Relaxed structures: I4/mcm CuAl2(110) on P63/mmc Ti3AlC2(0001)

3 cells of CuAl2(110) on 7 of Ti3AlC2(0001), with [1-1-3] along [5-4-10]; the film is strained by −2.2% and −4.2% in the plane and +2.6% along its normal. The learned potential PET-MAD placed the film on the substrate, for up to three pairs of terminations. DFT then relaxed up to 6 Å on each side of the interface, with the rest of the substrate held and the rest of the film rigid, and the same atoms of each slab alone.

The interface (50 Al, 28 C, 18 Cu and 42 Ti atoms), relaxed in r2SCAN+rVV10:
138
Lattice="-1.5335 7.9681 0 -6.1339 -5.3121 0 0 0 43.2" pbc="T T F"
Al -4.597 -2.658 6.729
Al -6.13 -0.002 6.729
Al -3.063 -0.002 6.729
Al -7.664 2.655 6.729
Al -4.597 2.655 6.729
Al -1.53 2.655 6.729
Al -3.063 5.311 6.729
Ti -6.135 -3.542 8.968
Ti -4.602 -0.886 8.968
Ti -1.535 -0.886 8.968
Ti -6.135 1.77 8.968
Ti -3.068 1.77 8.968
Ti -4.602 4.426 8.968
Ti -1.535 4.426 8.968
C -6.135 -1.772 10.056
C -3.068 -1.772 10.056
C -4.601 0.884 10.056
C -1.534 0.884 10.056
C -6.135 3.54 10.056
C -3.068 3.54 10.056
C -1.534 6.196 10.056
Ti -4.602 -2.656 11.337
Ti -6.136 0 11.337
Ti -3.069 0 11.337
Ti -0.002 0 11.337
Ti -4.602 2.656 11.337
Ti -1.535 2.656 11.337
Ti -3.069 5.312 11.337
C -6.134 -3.541 12.626
C -4.6 -0.885 12.626
C -1.533 -0.885 12.626
C -6.134 1.771 12.626
C -3.067 1.771 12.626
C -4.6 4.427 12.626
C -1.533 4.427 12.626
Ti -6.134 -1.771 13.704
Ti -3.067 -1.771 13.704
Ti -4.6 0.885 13.704
Ti -1.533 0.885 13.704
Ti -6.134 3.541 13.704
Ti -3.067 3.541 13.704
Ti -1.533 6.198 13.704
Al -4.6 -2.656 15.985
Al -6.134 0 15.985
Al -3.067 0 15.985
Al 0 0 15.985
Al -4.6 2.656 15.985
Al -1.533 2.656 15.985
Al -3.067 5.312 15.985
Ti -6.134 -1.771 18.265
Ti -3.067 -1.771 18.265
Ti -4.6 0.885 18.265
Ti -1.533 0.885 18.265
Ti -6.134 3.541 18.265
Ti -3.067 3.541 18.265
Ti -1.533 6.198 18.265
C -6.132 -3.547 19.336
C -4.596 -0.886 19.336
C -1.532 -0.889 19.343
C -6.136 1.77 19.335
C -3.065 1.763 19.336
C -4.594 4.426 19.335
C -1.532 4.425 19.336
Ti -4.589 -2.654 20.616
Ti -6.139 0.002 20.618
Ti -3.057 -0.011 20.646
Ti -0.017 -0.009 20.637
Ti -1.539 2.644 20.616
Ti -4.597 2.652 20.607
Ti -3.065 5.32 20.645
C -6.13 -1.771 21.891
C -4.603 0.872 21.897
C -1.547 0.869 21.949
C -6.138 3.542 21.881
C -3.063 3.537 21.892
C -3.054 -1.772 21.952
C -1.548 6.204 21.952
Ti -6.127 -3.526 22.94
Ti -6.114 1.787 22.949
Ti -4.621 -0.894 22.972
Ti -3.103 1.785 22.985
Ti -4.6 4.387 22.966
Ti -1.51 4.394 22.967
Ti -1.537 -0.891 23.14
Al -5.758 -4.915 25.146
Al -1.621 2.211 25.137
Al -4.009 -2.551 25.246
Al -6.495 0.424 25.218
Al -2.898 4.68 25.19
Al -3.585 0.173 25.288
Al -4.618 2.638 25.7
Al -1.479 -0.961 26.578
Al -6.116 -1.738 26.812
Cu -3.79 -1.335 27.407
Cu -5.253 0.508 27.362
Cu -0.73 1.3 27.358
Cu -6.803 2.209 27.362
Cu -2.342 3.063 27.357
Cu -3.876 4.79 27.391
Al -4.574 -3.575 28.241
Al -2.992 0.846 28.233
Al -1.526 5.327 28.208
Al -2.497 -1.772 29.568
Al -5.095 -0.913 29.556
Al -0.509 -0.048 29.558
Al -5.574 1.777 29.567
Al -0.967 2.676 29.55
Al -3.58 3.494 29.566
Al -4.569 -3.56 30.918
Al -3.036 0.867 30.918
Al -1.502 5.294 30.918
Cu -3.804 -1.347 31.75
Cu -6.871 2.194 31.75
Cu -2.271 3.079 31.75
Cu -5.337 0.424 31.752
Cu -0.737 1.31 31.752
Cu -3.804 4.851 31.752
Al -6.104 -1.789 32.57
Al -1.504 -0.904 32.57
Al -4.571 2.638 32.57
Al -5.577 -4.433 33.902
Al -3.558 -2.686 33.904
Al -4.044 -0.006 33.902
Al -6.625 0.856 33.904
Al -2.024 1.741 33.904
Al -2.51 4.421 33.902
Al -6.1 -1.786 35.267
Al -1.5 -0.901 35.267
Al -4.567 2.641 35.267
Cu -3.8 -1.345 36.051
Cu -5.333 0.424 36.056
Cu -0.733 1.31 36.056
Cu -6.866 2.196 36.051
Cu -2.266 3.081 36.051
Cu -3.8 4.851 36.056
Al -4.567 -3.557 36.588
Al -3.033 0.87 36.588
Al -1.5 5.296 36.588

The strained slab of I4/mcm CuAl2(110) alone (36 Al and 18 Cu atoms), relaxed in r2SCAN+rVV10:
54
Lattice="-1.5335 7.9681 0 -6.1339 -5.3121 0 0 0 25.6" pbc="T T F"
Al -5.581 -4.426 7.104
Al -3.566 -2.678 7.103
Al -4.047 0.001 7.104
Al -6.633 0.863 7.103
Al -2.032 1.749 7.103
Al -2.514 4.427 7.103
Al -6.107 -1.782 8.241
Al -1.506 -0.896 8.241
Al -4.574 2.645 8.241
Cu -3.806 -1.339 9.304
Cu -5.34 0.432 9.29
Cu -0.74 1.317 9.29
Cu -6.873 2.202 9.304
Cu -2.273 3.088 9.304
Cu -3.807 4.858 9.29
Al -4.573 -3.552 10.028
Al -3.04 0.874 10.028
Al -1.506 5.301 10.028
Al -2.502 -1.744 11.464
Al -5.109 -0.934 11.464
Al -0.509 -0.049 11.464
Al -5.569 1.797 11.464
Al -0.969 2.683 11.464
Al -3.576 3.492 11.464
Al -4.571 -3.553 12.796
Al -3.038 0.874 12.796
Al -1.504 5.3 12.796
Cu -3.806 -1.341 13.628
Cu -5.339 0.431 13.63
Cu -0.739 1.316 13.63
Cu -6.873 2.201 13.628
Cu -2.273 3.086 13.628
Cu -3.806 4.858 13.63
Al -6.106 -1.782 14.448
Al -1.506 -0.897 14.448
Al -4.573 2.645 14.448
Al -5.579 -4.426 15.78
Al -3.56 -2.679 15.782
Al -4.046 0.001 15.78
Al -6.627 0.863 15.782
Al -2.026 1.748 15.782
Al -2.512 4.428 15.78
Al -6.102 -1.779 17.145
Al -1.502 -0.894 17.145
Al -4.569 2.648 17.145
Cu -3.802 -1.339 17.929
Cu -5.335 0.431 17.934
Cu -0.735 1.317 17.934
Cu -6.868 2.203 17.929
Cu -2.268 3.088 17.929
Cu -3.802 4.858 17.934
Al -4.569 -3.55 18.466
Al -3.035 0.876 18.466
Al -1.502 5.303 18.466

The interface (50 Al, 28 C, 18 Cu and 42 Ti atoms), relaxed in r2SCAN+rVV10:
138
Lattice="-1.5335 7.9681 0 -6.1339 -5.3121 0 0 0 43.2" pbc="T T F"
Al -4.597 -2.658 6.811
Al -6.13 -0.002 6.811
Al -3.063 -0.002 6.811
Al -7.664 2.655 6.811
Al -4.597 2.655 6.811
Al -1.53 2.655 6.811
Al -3.063 5.311 6.811
Ti -6.135 -3.542 9.05
Ti -4.602 -0.886 9.05
Ti -1.535 -0.886 9.05
Ti -6.135 1.77 9.05
Ti -3.068 1.77 9.05
Ti -4.602 4.426 9.05
Ti -1.535 4.426 9.05
C -6.135 -1.772 10.139
C -3.068 -1.772 10.139
C -4.601 0.884 10.139
C -1.534 0.884 10.139
C -6.135 3.54 10.139
C -3.068 3.54 10.139
C -1.534 6.196 10.139
Ti -4.602 -2.656 11.419
Ti -6.136 0 11.419
Ti -3.069 0 11.419
Ti -0.002 0 11.419
Ti -4.602 2.656 11.419
Ti -1.535 2.656 11.419
Ti -3.069 5.312 11.419
C -6.134 -3.541 12.708
C -4.6 -0.885 12.708
C -1.533 -0.885 12.708
C -6.134 1.771 12.708
C -3.067 1.771 12.708
C -4.6 4.427 12.708
C -1.533 4.427 12.708
Ti -6.134 -1.771 13.786
Ti -3.067 -1.771 13.786
Ti -4.6 0.885 13.786
Ti -1.533 0.885 13.786
Ti -6.134 3.541 13.786
Ti -3.067 3.541 13.786
Ti -1.533 6.198 13.786
Al -4.6 -2.656 16.067
Al -6.134 0 16.067
Al -3.067 0 16.067
Al 0 0 16.067
Al -4.6 2.656 16.067
Al -1.533 2.656 16.067
Al -3.067 5.312 16.067
Ti -6.134 -1.771 18.347
Ti -3.067 -1.771 18.347
Ti -4.6 0.885 18.347
Ti -1.533 0.885 18.347
Ti -6.134 3.541 18.347
Ti -3.067 3.541 18.347
Ti -1.533 6.198 18.347
C -6.129 -3.541 19.424
C -4.6 -0.89 19.421
C -1.528 -0.892 19.416
C -6.133 1.768 19.411
C -3.059 1.766 19.416
C -4.597 4.431 19.418
C -1.535 4.42 19.423
Ti -4.596 -2.643 20.727
Ti -6.146 -0.018 20.699
Ti -3.056 -0.029 20.696
Ti -0.006 0.005 20.707
Ti -4.596 2.667 20.665
Ti -1.518 2.652 20.715
Ti -3.064 5.315 20.727
C -4.611 0.858 21.92
C -3.063 -1.77 22.039
C -1.51 0.869 22.008
C -3.053 3.533 22.007
C -6.123 3.58 21.975
C -1.539 6.198 21.999
C -6.137 -1.767 22.067
Ti -3.109 1.705 22.945
Ti -6.087 1.809 22.937
Ti -6.118 -3.538 23.127
Ti -1.532 -0.895 23.116
Ti -4.612 -0.829 23.114
Ti -4.577 4.383 23.071
Ti -1.547 4.427 23.125
Al -3.867 -2.359 25.24
Al -6.928 1.015 25.177
Al -2.117 2.118 25.21
Cu -4.548 1.617 25.305
Cu -2.971 -0.139 25.399
Cu -6.185 3.326 25.367
Cu -3.085 5.877 25.533
Cu -6.059 -2.772 25.816
Cu -1.483 4.24 25.961
Al -0.732 0.207 26.436
Al -3.89 3.746 26.448
Al -5.234 -0.534 26.54
Al -5.809 2.059 27.719
Al -2.754 -1.52 27.793
Al -3.297 1.126 27.765
Al -4.766 -3.244 27.867
Al -1.296 2.837 27.94
Al -1.699 5.65 27.901
Al -5.303 -0.625 29.213
Al -0.726 0.247 29.152
Al -3.807 3.8 29.168
Cu -6.085 -2.848 30.026
Cu -3.013 -0.177 30.025
Cu -4.552 1.588 30.003
Cu -6.101 3.339 30.01
Cu -1.49 4.241 30.017
Cu -3.034 6.009 30.018
Al -3.791 -2.402 30.881
Al -6.858 1.139 30.881
Al -2.258 2.025 30.881
Al -5.859 -4.193 32.2
Al -6.318 -1.493 32.2
Al -1.718 -0.607 32.2
Al -4.325 0.234 32.2
Al -4.785 2.934 32.2
Al -2.792 4.661 32.2
Al -3.792 -2.405 33.578
Al -6.859 1.137 33.578
Al -2.259 2.022 33.578
Cu -6.093 -2.847 34.347
Cu -3.026 -0.192 34.345
Cu -4.56 1.579 34.347
Cu -6.093 3.349 34.345
Cu -1.492 4.234 34.345
Cu -3.027 6.006 34.347
Al -5.328 -0.636 35.338
Al -0.728 0.25 35.338
Al -3.795 3.791 35.338
Al -4.818 -3.287 36.542
Al -2.783 -1.525 36.538
Al -3.284 1.139 36.542
Al -5.85 2.016 36.538
Al -1.25 2.901 36.538
Al -1.751 5.566 36.542

The strained slab of I4/mcm CuAl2(110) alone (36 Al and 18 Cu atoms), relaxed in r2SCAN+rVV10:
54
Lattice="-1.5335 7.9681 0 -6.1339 -5.3121 0 0 0 25.6" pbc="T T F"
Al -3.766 -2.388 6.942
Al -6.833 1.154 6.942
Al -2.233 2.039 6.942
Cu -6.067 -2.83 7.578
Cu -3 -0.174 7.573
Cu -4.533 1.596 7.578
Cu -6.066 3.367 7.573
Cu -1.466 4.253 7.573
Cu -3 6.023 7.578
Al -5.3 -0.617 8.41
Al -0.699 0.269 8.41
Al -3.766 3.81 8.41
Al -4.765 -3.258 9.745
Al -2.767 -1.517 9.746
Al -3.231 1.169 9.745
Al -5.834 2.024 9.745
Al -1.234 2.91 9.745
Al -1.698 5.596 9.745
Al -5.299 -0.617 11.11
Al -0.699 0.269 11.11
Al -3.766 3.81 11.11
Cu -6.066 -2.83 11.944
Cu -2.999 -0.174 11.944
Cu -4.533 1.597 11.943
Cu -6.066 3.367 11.944
Cu -1.466 4.253 11.944
Cu -2.999 6.024 11.943
Al -3.766 -2.388 12.805
Al -6.833 1.154 12.805
Al -2.232 2.039 12.805
Al -5.834 -4.178 14.124
Al -6.293 -1.478 14.124
Al -1.693 -0.593 14.124
Al -4.3 0.249 14.124
Al -4.76 2.949 14.124
Al -2.767 4.676 14.124
Al -3.767 -2.39 15.502
Al -6.834 1.151 15.502
Al -2.234 2.037 15.502
Cu -6.068 -2.833 16.271
Cu -3.001 -0.178 16.269
Cu -4.535 1.594 16.271
Cu -6.068 3.364 16.269
Cu -1.467 4.249 16.269
Cu -3.001 6.021 16.271
Al -5.303 -0.621 17.262
Al -0.703 0.264 17.262
Al -3.769 3.806 17.262
Al -4.793 -3.273 18.466
Al -2.758 -1.511 18.462
Al -3.259 1.154 18.466
Al -5.825 2.031 18.462
Al -1.224 2.916 18.462
Al -1.726 5.581 18.466

The interface (50 Al, 28 C, 18 Cu and 42 Ti atoms), relaxed in r2SCAN+rVV10:
138
Lattice="-1.5335 7.9681 0 -6.1339 -5.3121 0 0 0 43.2" pbc="T T F"
Ti -6.135 -1.77 6.845
Ti -3.068 -1.77 6.845
Ti -4.602 0.886 6.845
Ti -1.535 0.886 6.845
Ti -6.135 3.542 6.845
Ti -3.068 3.542 6.845
Ti -1.535 6.199 6.845
C -6.134 -3.541 7.884
C -4.6 -0.885 7.884
C -1.534 -0.885 7.884
C -6.134 1.771 7.884
C -3.067 1.771 7.884
C -4.6 4.427 7.884
C -1.534 4.427 7.884
Ti -4.602 -2.655 9.202
Ti -6.136 0.001 9.202
Ti -3.069 0.001 9.202
Ti -0.002 0.001 9.202
Ti -4.602 2.657 9.202
Ti -1.535 2.657 9.202
Ti -3.069 5.314 9.202
C -6.133 -1.77 10.48
C -3.066 -1.771 10.48
C -4.599 0.886 10.48
C -1.532 0.886 10.48
C -6.133 3.542 10.48
C -3.066 3.542 10.48
C -1.532 6.198 10.48
Ti -6.134 -3.541 11.552
Ti -4.6 -0.885 11.552
Ti -1.533 -0.885 11.552
Ti -6.134 1.771 11.552
Ti -3.067 1.771 11.552
Ti -4.6 4.427 11.552
Ti -1.533 4.427 11.552
Al -4.6 -2.656 13.833
Al -6.134 0 13.833
Al -3.067 0 13.833
Al 0 0 13.833
Al -4.6 2.656 13.833
Al -1.533 2.656 13.833
Al -3.067 5.312 13.833
Ti -6.134 -3.541 16.113
Ti -4.6 -0.885 16.113
Ti -1.533 -0.885 16.113
Ti -6.134 1.771 16.113
Ti -3.067 1.771 16.113
Ti -4.6 4.427 16.113
Ti -1.533 4.427 16.113
C -6.134 -1.771 17.192
C -3.067 -1.771 17.192
C -4.6 0.885 17.192
C -1.533 0.885 17.192
C -6.134 3.541 17.192
C -3.067 3.541 17.192
C -1.533 6.198 17.192
Ti -4.605 -2.652 18.47
Ti -6.138 -0.006 18.483
Ti -3.059 0.004 18.472
Ti -0.002 0 18.477
Ti -4.596 2.651 18.468
Ti -1.53 2.659 18.488
Ti -3.054 5.314 18.477
C -4.59 4.43 19.737
C -6.144 -3.53 19.773
C -4.606 -0.898 19.757
C -1.51 -0.873 19.775
C -6.136 1.758 19.753
C -3.061 1.769 19.772
C -1.528 4.432 19.799
Ti -3.049 -1.757 20.794
Ti -4.601 0.862 20.818
Ti -6.128 3.542 20.792
Ti -3.077 3.541 20.841
Ti -6.128 -1.774 20.892
Ti -1.533 0.896 20.872
Ti -1.527 6.212 20.884
Al -4.355 -2.724 22.887
Al -4.78 2.585 22.904
Al -6.012 -5.011 23.092
Al -3.103 0.003 23.131
Al -3.161 5.16 23.083
Al -6.063 0.085 23.183
Al -1.685 2.625 23.223
Al -5.577 -2.098 24.973
Cu -3.14 -1.791 24.97
Al -2.286 6.71 25.026
Cu -6.08 1.934 25.193
Al -3.729 2.302 25.186
Cu -4.605 0.055 25.436
Cu -6.179 -4.371 25.643
Cu -3.056 4.574 25.69
Cu -1.554 2.745 25.793
Al -2.351 0.383 26.412
Al -5.398 4.132 26.386
Al -6.865 -0.264 26.456
Al -4.348 -1.241 27.737
Al -4.856 1.391 27.712
Al -6.326 -2.978 27.809
Al -7.414 2.256 27.756
Al -2.885 3.15 27.83
Al -3.308 5.876 27.82
Al -6.885 -0.343 29.143
Al -2.327 0.501 29.111
Al -5.367 4.071 29.111
Cu -6.141 -4.35 29.942
Cu -3.072 -1.697 29.984
Cu -4.604 0.087 29.973
Cu -6.132 1.864 29.968
Cu -1.532 2.729 29.964
Cu -3.063 4.497 29.968
Al -5.368 -2.136 30.827
Al -3.835 2.291 30.827
Al -2.301 6.717 30.827
Al -3.295 -0.341 32.146
Al -5.902 0.5 32.146
Al -1.302 1.385 32.146
Al -6.362 3.2 32.146
Al -1.761 4.086 32.146
Al -4.369 4.927 32.146
Al -5.369 -2.139 33.524
Al -3.836 2.288 33.524
Al -2.302 6.715 33.524
Cu -6.136 -4.353 34.291
Cu -3.07 -1.696 34.293
Cu -4.603 0.074 34.291
Cu -6.137 1.845 34.293
Cu -1.537 2.731 34.293
Cu -3.069 4.501 34.291
Al -6.905 -0.37 35.284
Al -2.305 0.516 35.284
Al -5.372 4.057 35.284
Al -6.395 -3.021 36.488
Al -4.36 -1.259 36.483
Al -4.861 1.405 36.488
Al -7.427 2.282 36.483
Al -2.826 3.167 36.483
Al -3.328 5.832 36.488
